Relaxed surfaces of HgMnFe4 (Cmcm)

Miller indices refer to the conventional cell with roughly a = 2.9 Å, b = 39.0 Å, c = 2.9 Å. A slab's termination, or an adsorbate's site, needn't be the most stable one. Unless it was free, the lattice is the bulk crystal's, which may come from another functional.

A (010) slab (8 Fe, 2 Hg and 2 Mn atoms, net moment 29.1 μB), relaxed in r2SCAN:
12
Lattice="2.9192 0 0 0 2.9314 0 0 0 31.2724" pbc="T T F"
Hg 2.189 0 7.118
Mn 0.73 1.466 9.209
Fe 2.189 0 10.792
Fe 0.73 1.466 12.153
Fe 2.189 0 13.55
Fe 0.73 1.466 14.948
Fe 2.189 0 16.324
Fe 0.73 1.466 17.722
Fe 2.189 0 19.119
Fe 0.73 1.466 20.481
Mn 2.189 0 22.064
Hg 0.73 1.466 24.154

A (131) slab (48 Fe, 12 Hg and 12 Mn atoms, net moment 178.1 μB), relaxed in r2SCAN:
72
Lattice="4.137 0 0 -1.0214 19.9111 0 0 0 26.4997" pbc="T T F"
Mn 2.647 4.171 7.02
Fe 0.575 5.69 7.51
Hg 2.374 17.139 7.481
Fe 2.631 6.974 7.691
Fe 0.538 8.312 7.969
Hg 0.177 19.269 7.978
Hg 2.866 1.646 8.069
Fe 2.576 9.705 8.205
Fe 0.468 11.038 8.443
Fe 2.495 12.413 8.715
Fe 0.385 13.763 8.902
Mn 0.576 3.584 8.974
Fe 2.424 15.03 9.167
Mn 0.343 16.635 9.256
Fe 2.629 5.18 9.364
Fe 0.546 6.556 9.692
Fe 2.598 7.938 9.919
Fe 0.508 9.324 10.173
Fe 2.552 10.703 10.43
Hg 0.561 1.187 10.526
Fe 0.459 12.09 10.677
Fe 2.509 13.478 10.942
Mn 2.643 3.179 11.005
Fe 0.424 14.861 11.126
Mn 2.486 16.447 11.333
Hg 0.426 18.467 11.306
Fe 0.567 4.737 11.351
Fe 2.615 6.144 11.628
Fe 0.53 7.553 11.905
Fe 2.583 8.959 12.143
Fe 0.498 10.344 12.391
Fe 2.551 11.751 12.665
Hg 2.645 0.834 12.809
Fe 0.468 13.169 12.907
Mn 0.57 2.807 13.101
Fe 2.528 14.572 13.169
Fe 2.63 4.372 13.331
Mn 0.451 16.137 13.398
Fe 0.554 5.775 13.592
Hg 2.513 18.11 13.69
Fe 2.607 7.193 13.835
Fe 0.523 8.6 14.109
Fe 2.576 9.985 14.357
Fe 0.491 11.391 14.595
Fe 2.544 12.8 14.872
Fe 0.454 14.207 15.149
Hg 0.596 0.477 15.194
Mn 2.673 2.497 15.167
Fe 0.597 4.083 15.374
Mn 2.515 15.765 15.494
Fe 2.649 5.466 15.558
Fe 0.563 6.854 15.823
Hg 0.46 17.757 15.974
Fe 2.607 8.241 16.07
Fe 0.513 9.62 16.327
Fe 2.561 11.006 16.581
Fe 0.475 12.388 16.807
Fe 2.529 13.764 17.136
Mn 0.679 2.31 17.243
Fe 2.735 3.914 17.333
Mn 0.445 15.36 17.526
Fe 0.636 5.181 17.597
Fe 2.663 6.531 17.785
Fe 0.553 7.906 18.056
Fe 2.583 9.24 18.295
Hg 2.292 17.298 18.431
Fe 0.483 10.632 18.531
Hg -0.177 19.586 18.522
Fe 2.527 11.97 18.809
Hg 2.784 1.805 19.019
Fe 0.446 13.254 18.99
Mn 2.511 14.773 19.48

A (110) slab (32 Fe, 8 Hg and 8 Mn atoms, net moment 121 μB), relaxed in r2SCAN:
48
Lattice="2.9192 0 0 0 19.7224 0 0 0 25.7743" pbc="T T F"
Hg 0.73 2.907 6.237
Fe 0.73 5.531 7.48
Fe 0.73 8.16 7.739
Fe 0.73 10.858 8.027
Fe 0.73 13.581 8.335
Mn 0.73 16.367 8.401
Mn 2.189 3.68 8.57
Fe 2.189 6.572 9.004
Fe 2.189 9.332 9.268
Hg 0.73 1.389 9.509
Fe 2.189 12.09 9.57
Hg 2.189 18.476 9.71
Fe 2.189 14.848 9.82
Fe 0.73 4.986 10.27
Fe 0.73 7.786 10.582
Fe 0.73 10.564 10.857
Fe 0.73 13.378 11.15
Mn 0.73 16.361 11.346
Mn 2.189 3.187 11.439
Fe 2.189 6.195 11.82
Fe 2.189 9.028 12.118
Fe 2.189 11.834 12.41
Fe 2.189 14.674 12.707
Hg 0.73 1.076 12.766
Hg 2.189 18.211 13.008
Fe 0.73 4.613 13.068
Fe 0.73 7.452 13.365
Fe 0.73 10.259 13.656
Fe 0.73 13.092 13.955
Mn 0.73 16.1 14.335
Mn 2.189 2.926 14.428
Fe 2.189 5.909 14.624
Fe 2.189 8.722 14.917
Fe 2.189 11.501 15.192
Fe 2.189 14.3 15.504
Fe 0.73 4.439 15.954
Hg 0.73 0.81 16.064
Fe 0.73 7.196 16.204
Hg 2.189 17.898 16.265
Fe 0.73 9.955 16.506
Fe 0.73 12.715 16.771
Mn 0.73 15.607 17.204
Mn 2.189 2.92 17.374
Fe 2.189 5.706 17.439
Fe 2.189 8.429 17.747
Fe 2.189 11.126 18.035
Fe 2.189 13.756 18.294
Hg 2.189 16.38 19.537

A (041) slab (32 Fe, 8 Hg and 8 Mn atoms, net moment 121.1 μB), relaxed in r2SCAN:
48
Lattice="2.9314 0 0 -1.4657 20.5161 0 0 0 26.8369" pbc="T T F"
Fe 1.466 11.789 7.425
Fe 1.466 9.199 8.146
Mn 0 13.812 8.165
Hg 1.466 16.276 8.589
Fe 1.466 6.534 8.895
Hg 1.466 19.221 8.984
Fe 0 10.981 9.079
Fe 1.466 3.844 9.639
Fe 0 8.279 9.82
Fe 1.466 12.758 10.032
Mn 1.466 1.043 10.091
Fe 0 5.575 10.581
Fe 1.466 10.036 10.838
Mn 0 14.726 10.878
Fe 0 2.854 11.262
Fe 1.466 7.325 11.583
Hg 1.466 17.079 11.67
Fe 0 11.819 11.776
Hg 1.466 19.929 12.118
Fe 1.466 4.579 12.341
Fe 0 9.073 12.559
Fe 1.466 13.572 12.724
Mn 1.466 1.723 13.1
Fe 0 6.339 13.322
Fe 1.466 10.854 13.515
Mn 0 15.47 13.737
Fe 0 3.622 14.113
Fe 1.466 8.12 14.278
Fe 0 12.614 14.496
Hg 1.466 17.78 14.719
Fe 1.466 5.374 15.061
Hg 0 0.114 15.167
Fe 0 9.868 15.254
Fe 1.466 14.34 15.575
Mn 1.466 2.467 15.959
Fe 0 7.157 15.999
Fe 1.466 11.618 16.256
Mn 0 16.15 16.746
Fe 0 4.435 16.805
Fe 1.466 8.915 17.017
Fe 0 13.349 17.198
Fe 1.466 6.212 17.757
Fe 0 10.659 17.942
Hg 1.466 18.488 17.853
Hg 0 0.917 18.248
Mn 1.466 3.381 18.672
Fe 0 7.994 18.691
Fe 0 5.404 19.412

A (111) slab (48 Fe, 12 Hg and 12 Mn atoms, net moment 178.7 μB), relaxed in r2SCAN with the first 28 atoms held:
72
Lattice="4.137 0 0 1.0386 19.695 0 0 0 26.5653" pbc="T T F"
Hg 2.575 1.2 11.163
Mn 0.506 3.265 11.271
Fe 2.575 4.838 11.354
Fe 0.506 6.205 11.426
Fe 2.575 7.603 11.499
Fe 0.506 8.997 11.573
Fe 2.575 10.373 11.645
Fe 4.643 11.766 11.718
Fe 2.575 13.164 11.792
Fe 4.643 14.531 11.864
Mn 2.575 16.105 11.946
Hg 4.643 18.169 12.055
Hg 0.498 1.091 13.228
Mn 2.566 3.156 13.337
Fe 0.498 4.73 13.42
Fe 2.566 6.096 13.492
Fe 0.498 7.494 13.565
Fe 2.566 8.888 13.638
Fe 4.635 10.264 13.711
Fe 2.566 11.658 13.784
Fe 4.635 13.055 13.857
Fe 2.566 14.422 13.929
Mn 4.635 15.996 14.012
Hg 2.566 18.06 14.121
Hg 2.558 0.983 15.294
Mn 0.489 3.047 15.403
Fe 2.558 4.621 15.485
Fe 0.489 5.988 15.557
Mn 0.461 3.519 7.168
Fe 2.535 5.125 7.419
Fe 0.477 6.448 7.394
Fe 2.558 7.812 7.482
Fe 0.499 9.232 7.528
Hg 4.618 18.222 7.511
Fe 2.572 10.577 7.593
Fe 4.643 11.991 7.691
Fe 2.575 13.373 7.757
Mn 2.58 16.298 7.81
Fe 4.647 14.673 7.865
Hg 0.364 1.145 8.557
Mn 2.555 3.27 9.191
Fe 0.495 4.927 9.289
Fe 2.564 6.329 9.43
Fe 0.497 7.716 9.468
Fe 2.57 9.107 9.539
Fe 4.641 10.489 9.614
Fe 2.574 11.88 9.683
Fe 4.643 13.274 9.775
Fe 2.577 14.673 9.806
Mn 4.65 16.272 9.896
Hg 2.585 18.417 9.856
Fe 2.561 7.39 15.603
Fe 0.492 8.776 15.674
Fe 2.56 10.157 15.745
Fe 4.628 11.547 15.816
Fe 2.556 12.94 15.876
Fe 4.613 14.325 15.963
Mn 2.543 15.946 16.065
Hg 4.678 18.134 16.417
Mn 2.582 2.909 17.387
Fe 0.511 4.59 17.479
Fe 2.566 5.921 17.556
Fe 0.491 7.288 17.618
Fe 2.557 8.696 17.695
Fe 4.625 10.04 17.762
Fe 2.557 11.449 17.82
Fe 4.625 12.831 17.886
Fe 2.551 14.141 17.918
Mn 4.621 15.718 18.09
Hg 2.608 0.311 18.727
Hg 2.528 17.395 18.821
Hg 0.509 2.47 19.166

A (131) slab (48 Fe, 12 Hg and 12 Mn atoms, net moment 180.1 μB), relaxed in r2SCAN with the first 26 atoms held:
72
Lattice="4.137 0 0 -1.0214 19.9111 0 0 0 26.3246" pbc="T T F"
Fe 2.601 9.597 11.012
Fe 0.532 10.958 11.226
Fe 2.601 12.337 11.444
Fe 0.532 13.72 11.662
Hg 2.592 1.563 11.838
Fe 2.601 15.072 11.875
Mn 0.532 16.628 12.121
Mn 0.524 3.605 12.16
Fe 2.592 5.162 12.406
Hg 2.601 18.67 12.443
Fe 0.524 6.514 12.619
Fe 2.592 7.896 12.837
Fe 0.524 9.275 13.055
Fe 2.592 10.636 13.27
Fe 0.524 12.015 13.487
Fe 2.592 13.397 13.705
Hg 0.515 1.241 13.882
Fe 0.524 14.749 13.919
Mn 2.583 3.283 14.204
Mn 2.592 16.306 14.164
Fe 0.515 4.84 14.449
Hg 0.524 18.348 14.486
Fe 2.583 6.191 14.663
Fe 0.515 7.574 14.881
Fe 2.583 8.953 15.098
Fe 0.515 10.314 15.313
Hg 2.587 17.302 5.988
Hg 2.575 4.787 6.112
Fe 0.518 11.484 7.399
Fe 2.585 12.99 7.448
Fe 0.514 14.277 7.672
Fe 2.579 15.598 7.993
Mn 0.497 4.235 8.113
Mn 0.511 17.243 8.053
Fe 2.566 5.85 8.511
Fe 0.509 7.175 8.566
Fe 2.585 8.513 8.747
Fe 0.523 9.818 9.099
Fe 2.593 11.185 9.107
Hg 0.41 1.774 9.338
Fe 0.526 12.614 9.441
Fe 2.596 13.987 9.679
Fe 0.532 15.41 9.85
Mn 2.606 3.841 10.118
Mn 2.599 17.045 10.113
Hg 0.553 19.165 10.058
Fe 0.547 5.473 10.353
Fe 2.599 6.856 10.626
Fe 0.528 8.2 10.839
Fe 2.587 11.711 15.486
Fe 0.517 13.055 15.699
Fe 2.569 14.438 15.971
Mn 0.516 2.866 16.212
Mn 0.51 16.07 16.207
Hg 2.562 0.746 16.266
Fe 2.583 4.501 16.474
Fe 0.52 5.924 16.645
Fe 2.59 7.297 16.883
Hg 2.706 18.137 16.986
Fe 0.523 8.726 17.217
Fe 2.593 10.093 17.226
Fe 0.531 11.398 17.578
Fe 2.607 12.736 17.759
Fe 0.55 14.061 17.813
Mn 2.619 15.677 18.212
Mn 2.605 2.668 18.272
Fe 0.537 4.313 18.331
Fe 2.601 5.634 18.653
Fe 0.531 6.921 18.877
Fe 2.597 8.427 18.926
Hg 0.541 15.124 20.212
Hg 0.529 2.609 20.337

A (151) slab (48 Fe, 12 Hg and 12 Mn atoms, net moment 179.3 μB), relaxed in r2SCAN with the first 28 atoms held:
72
Lattice="4.137 0 0 1.0558 20.3363 0 0 0 26.0924" pbc="T T F"
Hg 4.678 19.174 10.935
Fe 4.669 11.097 10.95
Mn 0.524 3.688 11.141
Fe 2.601 12.447 11.305
Fe 2.592 5.212 11.542
Fe 4.669 13.801 11.661
Fe 0.524 6.535 11.89
Fe 2.601 15.125 12.009
Fe 2.592 7.889 12.246
Mn 4.669 16.649 12.41
Hg 0.515 1.162 12.616
Fe 0.524 9.239 12.601
Hg 2.601 18.648 12.936
Fe 2.592 10.571 12.951
Mn 2.583 3.162 13.141
Fe 4.661 11.921 13.306
Fe 0.515 4.686 13.542
Fe 2.592 13.275 13.662
Fe 2.583 6.009 13.89
Fe 4.661 14.599 14.01
Fe 0.515 7.363 14.246
Mn 2.592 16.123 14.411
Hg 2.575 0.636 14.616
Fe 2.583 8.713 14.601
Hg 4.661 18.122 14.936
Fe 4.652 10.045 14.951
Mn 0.506 2.636 15.142
Fe 2.583 11.395 15.306
Mn 0.492 4.691 7.233
Fe 2.589 13.388 7.555
Fe 2.564 6.268 7.738
Fe 4.652 14.838 7.74
Fe 0.508 7.576 8.008
Hg 0.521 2.077 8.122
Fe 2.584 16.046 8.149
Fe 2.588 8.905 8.325
Mn 4.644 17.676 8.413
Hg 2.53 19.676 8.47
Fe 4.666 10.288 8.58
Mn 2.596 4.114 9.135
Fe 2.599 11.523 9.061
Fe 4.666 12.9 9.23
Fe 0.528 5.72 9.556
Fe 2.597 14.281 9.71
Fe 2.593 7.062 9.952
Fe 4.668 15.665 10.025
Fe 0.525 8.425 10.263
Hg 2.601 1.591 10.425
Mn 2.603 17.219 10.425
Fe 2.597 9.746 10.637
Fe 2.579 4.147 15.521
Fe 4.653 12.778 15.635
Fe 0.516 5.497 15.85
Fe 2.588 14.085 16.003
Fe 2.586 6.859 16.214
Mn 4.651 15.66 16.394
Fe 0.518 8.218 16.559
Hg 0.544 0.169 17.046
Fe 2.588 9.587 17.025
Mn 2.597 2.141 17.138
Fe 4.656 10.958 17.195
Hg 2.611 17.839 17.292
Fe 0.521 3.734 17.453
Fe 2.593 12.226 17.639
Fe 2.592 4.996 17.769
Fe 4.656 13.535 17.912
Fe 0.524 6.367 18.133
Mn 2.601 15.173 18.273
Fe 2.594 7.654 18.519
Fe 0.526 9.073 18.715
Hg 4.67 16.584 19.444
Hg 2.117 13.027 20.147

A (151) slab (48 Fe, 12 Hg and 12 Mn atoms, net moment 178.7 μB), relaxed in r2SCAN with the first 34 atoms held:
72
Lattice="4.137 0 0 1.0558 20.3363 0 0 0 28.6034" pbc="T T F"
Fe 2.626 12.675 11.476
Mn 2.618 5.266 11.667
Fe 4.695 14.025 11.831
Fe 0.549 6.79 12.067
Fe 2.626 15.379 12.187
Fe 2.618 8.113 12.415
Fe 4.695 16.703 12.535
Fe 0.549 9.467 12.771
Mn 2.626 18.227 12.936
Hg 2.609 2.74 13.141
Fe 2.618 10.817 13.126
Fe 4.686 12.149 13.477
Hg 4.695 20.226 13.461
Mn 0.541 4.74 13.667
Fe 2.618 13.499 13.832
Fe 2.609 6.264 14.068
Fe 4.686 14.853 14.187
Fe 0.541 7.587 14.416
Fe 2.618 16.177 14.535
Fe 2.609 8.941 14.772
Mn 4.686 17.701 14.936
Hg 0.532 2.214 15.142
Fe 0.541 10.291 15.127
Fe 2.609 11.623 15.477
Hg 2.618 19.7 15.462
Mn 2.601 4.214 15.668
Fe 4.678 12.973 15.832
Fe 0.532 5.738 16.068
Fe 2.609 14.327 16.188
Fe 2.601 7.061 16.416
Fe 4.678 15.651 16.536
Fe 0.532 8.415 16.772
Mn 2.609 17.175 16.937
Fe 2.601 9.765 17.127
Hg 0.524 7.255 5.769
Mn 2.595 6.353 7.69
Fe 0.528 7.863 8.307
Fe 2.6 9.179 8.472
Hg 2.621 3.822 8.78
Fe 4.675 10.487 8.869
Fe 2.615 11.855 9.193
Fe 4.691 13.165 9.524
Mn 0.534 5.688 9.676
Fe 2.626 14.538 9.888
Fe 2.605 7.309 10.065
Fe 4.693 15.876 10.255
Fe 0.541 8.653 10.494
Fe 2.621 17.143 10.602
Fe 2.614 9.994 10.797
Hg 0.54 3.08 10.907
Hg 1.532 0.383 11.041
Mn 4.68 18.745 10.95
Fe 4.688 11.343 11.156
Fe 4.676 11.097 17.447
Hg 2.639 1.721 17.563
Mn 0.547 3.695 17.653
Hg 4.687 19.361 17.696
Fe 2.613 12.446 17.806
Fe 2.606 5.297 18.001
Fe 4.686 13.787 18.109
Fe 0.535 6.564 18.348
Fe 2.622 15.131 18.538
Fe 2.601 7.902 18.716
Mn 4.694 16.752 18.927
Fe 0.536 9.275 19.079
Fe 2.612 10.586 19.411
Fe 4.689 11.953 19.735
Hg 2.606 18.618 19.823
Fe 2.627 13.261 20.131
Fe 4.699 14.577 20.296
Mn 2.632 16.087 20.914
Hg 4.703 15.185 22.834

A (111) slab (48 Fe, 12 Hg and 12 Mn atoms, net moment 179.4 μB), relaxed in r2SCAN with the first 24 atoms held:
72
Lattice="4.137 0 0 1.0386 19.695 0 0 0 25.5005" pbc="T T F"
Hg 0.515 1.309 11.271
Mn 2.583 3.373 11.38
Fe 0.515 4.947 11.463
Fe 2.583 6.314 11.534
Fe 0.515 7.711 11.608
Fe 2.583 9.105 11.681
Fe 4.652 10.481 11.754
Fe 2.583 11.875 11.827
Fe 4.652 13.273 11.9
Fe 2.583 14.639 11.972
Mn 4.652 16.213 12.055
Hg 2.583 18.278 12.164
Hg 2.575 1.2 13.337
Mn 0.506 3.265 13.445
Fe 2.575 4.838 13.528
Fe 0.506 6.205 13.6
Fe 2.575 7.603 13.674
Fe 0.506 8.997 13.747
Fe 2.575 10.373 13.819
Fe 4.643 11.766 13.893
Fe 2.575 13.164 13.966
Fe 4.643 14.531 14.038
Mn 2.575 16.105 14.121
Hg 4.643 18.169 14.229
Hg 0.529 1.545 6.818
Mn 2.607 3.541 7.25
Hg 2.444 18.458 7.384
Fe 0.533 5.207 7.484
Fe 2.594 6.541 7.497
Fe 0.516 7.907 7.58
Fe 2.573 9.332 7.636
Fe 4.632 10.679 7.707
Fe 2.555 12.101 7.799
Fe 4.615 13.472 7.858
Mn 4.594 16.454 7.876
Fe 2.542 14.793 7.978
Hg 2.58 1.31 9.074
Mn 0.527 3.416 9.324
Fe 2.594 5.014 9.378
Fe 0.519 6.416 9.518
Fe 2.585 7.814 9.571
Fe 0.511 9.207 9.648
Fe 2.574 10.594 9.721
Fe 4.638 11.989 9.789
Fe 2.568 13.386 9.881
Fe 4.636 14.798 9.885
Hg 4.635 18.442 9.913
Mn 2.568 16.399 9.983
Mn 2.59 3.079 15.517
Hg 0.524 1.036 15.587
Fe 0.522 4.68 15.616
Fe 2.59 6.092 15.619
Fe 0.52 7.489 15.712
Fe 2.585 8.884 15.779
Fe 4.647 10.271 15.853
Fe 2.574 11.663 15.929
Fe 4.639 13.062 15.983
Fe 2.564 14.464 16.122
Mn 4.631 16.062 16.177
Hg 2.578 18.168 16.426
Fe 2.616 4.684 17.523
Mn 0.564 3.024 17.625
Fe 0.543 6.006 17.642
Fe 2.603 7.377 17.701
Fe 0.526 8.798 17.793
Fe 2.585 10.146 17.865
Fe 4.642 11.57 17.921
Fe 2.564 12.937 18.003
Fe 4.625 14.271 18.017
Hg 2.714 1.02 18.117
Mn 2.551 15.937 18.25
Hg 4.629 17.933 18.682

A (171) slab (48 Fe, 12 Hg and 12 Mn atoms, net moment 178.5 μB), relaxed in r2SCAN with the first 42 atoms held:
72
Lattice="4.137 0 0 -1.0042 20.958 0 0 0 29.8556" pbc="T T F"
Mn 2.635 7.304 11.736
Fe 0.575 13.405 11.778
Fe 2.652 19.32 11.751
Fe 0.567 8.783 12.281
Fe 2.644 14.698 12.254
Mn 0.584 20.799 12.296
Fe 0.575 16.008 12.736
Fe 2.635 10.067 12.754
Hg 3.656 1.781 13.01
Hg 2.626 4.649 12.963
Fe 0.567 11.381 13.237
Fe 2.644 17.321 13.22
Mn 0.558 6.589 13.678
Fe 2.635 12.691 13.719
Fe 0.575 18.606 13.692
Fe 2.626 8.068 14.222
Fe 0.567 13.984 14.195
Mn 2.644 20.085 14.237
Fe 0.558 9.353 14.695
Fe 2.635 15.294 14.677
Hg 0.549 3.935 14.905
Hg 1.579 1.067 14.951
Fe 2.626 10.666 15.178
Fe 0.567 16.607 15.161
Mn 2.618 5.875 15.619
Fe 2.635 17.891 15.634
Fe 0.558 11.976 15.66
Fe 2.626 13.269 16.136
Fe 0.549 7.354 16.163
Mn 0.567 19.37 16.178
Fe 2.618 8.638 16.636
Fe 0.558 14.579 16.619
Hg 2.609 3.22 16.846
Hg 3.639 0.352 16.892
Fe 0.549 9.952 17.119
Fe 2.626 15.892 17.102
Mn 0.541 5.16 17.56
Fe 2.618 11.262 17.602
Fe 0.558 17.177 17.575
Fe 2.609 6.639 18.104
Fe 0.549 12.555 18.078
Mn 2.626 18.656 18.119
Hg 0.581 7.435 6.806
Mn 2.645 8.892 7.904
Fe 0.576 10.311 8.532
Hg 2.648 6.141 8.832
Fe 2.643 11.5 8.971
Fe 0.576 12.8 9.44
Mn 0.57 8.021 9.788
Fe 2.645 14.128 9.9
Fe 2.641 9.503 10.377
Fe 0.577 15.396 10.356
Hg 0.582 5.354 10.892
Fe 0.573 10.787 10.855
Fe 2.647 16.721 10.867
Fe 2.642 12.099 11.327
Fe 0.581 18.042 11.361
Fe 0.544 7.918 18.495
Fe 2.619 13.861 18.528
Fe 2.615 9.239 18.989
Fe 0.552 15.173 19.001
Hg 0.543 20.606 18.964
Fe 0.547 10.564 19.499
Fe 2.621 16.457 19.478
Fe 2.617 11.831 19.956
Mn 0.555 17.939 20.068
Fe 0.548 13.159 20.416
Fe 2.618 14.46 20.884
Hg 2.614 19.818 21.024
Fe 0.549 15.649 21.324
Mn 2.617 17.068 21.952
Hg 0.544 18.525 23.049
